Relaxed surfaces of SiGeRe2 (P-6m2)

Miller indices refer to the conventional cell with roughly a = 3.2 Å, c = 6.7 Å. A slab's termination, or an adsorbate's site, needn't be the most stable one. Unless it was free, the lattice is the bulk crystal's, which may come from another functional.

A (10-12) slab (7 Ge, 14 Re and 7 Si atoms), relaxed in r2SCAN with the first 12 atoms held:
28
Lattice="3.2072 0 0 0 8.6404 0 0 0 27.6773" pbc="T T F"
Re 1.604 5.696 11.515
Re 0 1.466 11.591
Si 1.604 3.283 11.908
Ge 0 7.604 11.908
Re 0 3.91 13.642
Re 1.604 8.321 13.719
Si 0 1.498 14.035
Ge 1.604 5.818 14.035
Re 1.604 2.124 15.77
Re 0 6.535 15.846
Ge 0 4.032 16.162
Si 1.604 8.352 16.162
Ge 0 2.283 7.136
Re 1.604 0.34 7.463
Re 0 4.724 7.542
Si 1.604 6.575 7.492
Re 0 7.392 9.38
Re 1.604 3.204 9.46
Ge 1.604 0.721 9.791
Si 0 4.991 9.826
Re 0 0.343 17.906
Re 1.604 4.788 17.968
Ge 1.604 2.257 18.346
Si 0 6.591 18.345
Re 0 3.291 19.947
Re 1.604 7.523 19.874
Si 1.604 5.09 20.485
Ge 0 0.768 20.615

A (10-11) slab (7 Ge, 14 Re and 7 Si atoms), relaxed in r2SCAN with the first 12 atoms held:
28
Lattice="3.2072 0 0 1.6036 7.1773 0 0 0 31.3575" pbc="T T F"
Si 1.604 5.028 12.382
Re 3.207 3.199 12.619
Ge 3.207 0.901 13.663
Re 3.207 6.14 13.853
Si 3.207 3.953 14.943
Re 1.604 2.124 15.18
Ge 3.207 7.004 16.224
Re 1.604 5.065 16.414
Si 1.604 2.878 17.504
Re 3.207 1.049 17.741
Ge 1.604 5.929 18.785
Re 3.207 3.99 18.975
Si 1.603 7.004 7.463
Re 3.207 5.303 7.741
Ge 3.207 2.924 8.066
Re 1.604 1.1 8.811
Si 3.207 6.046 9.923
Re 1.604 4.23 10.068
Ge 1.604 1.992 11.077
Re 3.207 0.053 11.325
Si 3.207 1.792 20.088
Re 3.207 7.149 20.339
Ge 3.207 4.827 21.352
Re 1.604 2.901 21.597
Re 1.604 6.153 22.692
Si 1.604 0.706 22.795
Re 3.207 2.18 23.735
Ge 1.604 4.123 24.143

A (0001) slab (4 Ge, 8 Re and 4 Si atoms), relaxed in r2SCAN:
16
Lattice="3.2072 0 0 0 5.555 0 0 0 27.7561" pbc="T T F"
Ge 0 0.131 7.363
Re 0 2.028 9.02
Re 1.604 4.457 8.971
Si 0 0.001 10.441
Si 1.604 2.715 10.613
Re 1.604 4.643 12.144
Re 0 1.79 12.182
Ge 1.604 2.75 13.859
Ge 0 5.527 13.897
Re 0 1.866 15.612
Re 1.604 4.568 15.574
Si 0 5.492 17.143
Si 1.604 2.779 17.315
Re 1.604 4.805 18.736
Re 0 1.68 18.785
Ge 1.604 2.909 20.393

A (20-23) slab (10 Ge, 20 Re and 10 Si atoms), relaxed in r2SCAN with the first 16 atoms held:
40
Lattice="3.2072 0 0 1.6036 15.6405 0 0 0 25.7512" pbc="T T F"
Re 1.604 9.358 10.786
Si 3.207 11.201 10.852
Re 3.207 4.978 11.31
Ge 1.604 6.921 11.44
Re 1.604 0.798 11.961
Si 3.207 2.641 12.027
Re 1.604 12.058 12.485
Ge 3.207 14.002 12.615
Re 3.207 7.879 13.136
Si 1.604 9.722 13.203
Re 1.604 3.498 13.661
Ge 3.207 5.442 13.79
Re 1.604 14.959 14.312
Si 1.604 1.161 14.378
Re 3.207 10.578 14.836
Ge 1.604 12.522 14.965
Ge 1.604 1.076 7.451
Re 1.604 3.522 7.5
Si 3.207 5.253 7.553
Re 1.604 14.864 8.013
Si 1.604 12.497 8.341
Ge 3.207 8.294 8.603
Re 3.207 10.702 8.619
Re 1.604 6.359 9.047
Re 3.207 2.188 9.623
Si 1.604 3.984 9.765
Re 3.207 13.497 10.132
Ge 1.604 15.45 10.301
Re 1.604 6.45 15.465
Si 3.207 8.275 15.591
Re 3.207 2.045 16.016
Ge 1.604 4.013 16.183
Re 3.207 13.611 16.509
Si 1.604 15.317 16.89
Re 1.604 9.384 16.988
Ge 3.207 11.297 17.529
Re 3.207 5.275 17.614
Si 1.604 7.102 17.943
Re 1.604 1.06 17.994
Ge 3.207 2.96 18.697

A (20-21) slab (9 Ge, 18 Re and 9 Si atoms), relaxed in r2SCAN with the first 14 atoms held:
36
Lattice="3.2072 0 0 1.6036 13.5244 0 0 0 26.6513" pbc="T T F"
Re 3.207 4.155 11.236
Ge 1.604 9.145 11.337
Re 3.207 7.277 11.892
Si 1.604 12.384 12.017
Re 3.207 10.632 12.596
Ge 3.207 2.098 12.697
Re 1.604 0.23 13.251
Si 3.207 5.336 13.376
Re 1.604 3.585 13.955
Ge 3.207 8.575 14.056
Re 1.604 6.707 14.61
Si 3.207 11.813 14.735
Re 1.604 10.062 15.314
Ge 1.604 1.527 15.415
Ge 3.207 3.1 7.331
Re 1.604 1.391 8.047
Si 3.207 6.46 8.058
Ge 3.207 9.792 8.461
Re 1.604 4.739 8.579
Si 3.207 12.804 9.04
Re 1.604 7.874 9.226
Re 1.604 11.156 9.917
Ge 1.604 2.644 10.049
Re 3.207 0.744 10.531
Si 1.604 5.907 10.667
Re 1.604 13.107 15.995
Si 1.604 5.104 16.409
Re 3.207 3.066 16.592
Re 3.207 7.321 16.769
Re 3.207 11.282 17.372
Ge 1.604 9.137 17.728
Re 1.604 0.715 17.971
Si 3.207 5.676 18.426
Re 1.604 3.84 18.585
Si 1.604 12.577 18.712
Ge 3.207 2.088 19.501

A (11-24) slab (20 Ge, 40 Re and 20 Si atoms), relaxed in r2SCAN:
80
Lattice="9.2164 0 0 0 11.11 0 0 0 26.1177" pbc="T T F"
Ge 2.928 8.33 7.155
Si 7.486 8.336 7.346
Re 0.507 9.389 7.559
Re 5.205 9.428 7.652
Ge 2.329 0.142 7.896
Si 6.847 0.137 8.171
Ge 1.973 5.541 8.291
Si 6.564 5.578 8.413
Re 9.132 0.503 8.512
Re 4.552 0.652 8.647
Re 4.265 6.641 8.637
Re 8.783 6.648 8.579
Ge 1.02 2.786 9.205
Si 5.633 2.809 9.309
Re 7.828 3.782 9.612
Ge 1.171 8.299 9.608
Si 5.754 8.265 9.623
Re 3.318 3.727 9.69
Re 3.531 9.261 9.717
Re 7.969 9.278 9.654
Re 6.909 0.979 10.687
Ge 0.077 5.489 10.714
Si 4.651 5.458 10.707
Ge 0.077 0.015 10.818
Si 4.646 0.004 10.848
Re 2.398 0.983 10.803
Re 2.418 6.428 10.811
Re 6.908 6.42 10.753
Re 5.885 3.665 11.812
Si 3.612 2.789 11.882
Ge 8.232 2.799 11.859
Re 1.373 3.668 11.892
Si 3.597 8.288 11.926
Ge 8.22 8.289 11.921
Re 5.849 9.254 11.898
Re 1.336 9.262 11.972
Re 4.785 0.978 13.029
Re 4.776 6.451 13.009
Si 2.52 0.042 13.059
Ge 7.128 0.038 13.059
Re 0.255 0.978 13.089
Si 2.52 5.485 13.059
Ge 7.128 5.481 13.059
Re 0.264 6.451 13.108
Re 3.705 9.262 14.145
Si 1.429 2.789 14.236
Re 3.668 3.668 14.225
Si 1.443 8.288 14.191
Ge 6.037 8.289 14.197
Re 8.408 9.254 14.22
Ge 6.025 2.799 14.259
Re 8.371 3.665 14.306
Si 0.394 0.004 15.269
Ge 4.963 0.015 15.299
Re 2.643 0.983 15.314
Re 2.622 6.428 15.307
Re 7.348 0.979 15.431
Si 0.389 5.458 15.411
Ge 4.964 5.489 15.404
Re 7.349 6.42 15.364
Re 1.722 3.727 16.428
Re 1.509 9.261 16.4
Re 6.429 3.782 16.505
Ge 3.87 8.299 16.51
Si 8.503 8.265 16.495
Re 6.287 9.278 16.464
Si 8.624 2.809 16.808
Ge 4.021 2.786 16.913
Re 0.488 0.652 17.47
Re 0.775 6.641 17.48
Re 5.474 6.648 17.539
Re 5.125 0.503 17.605
Si 7.693 5.578 17.705
Ge 3.067 5.541 17.826
Si 7.41 0.137 17.947
Ge 2.711 0.142 18.222
Re 9.052 9.428 18.466
Re 4.533 9.389 18.558
Si 6.771 8.336 18.772
Ge 2.112 8.33 18.963
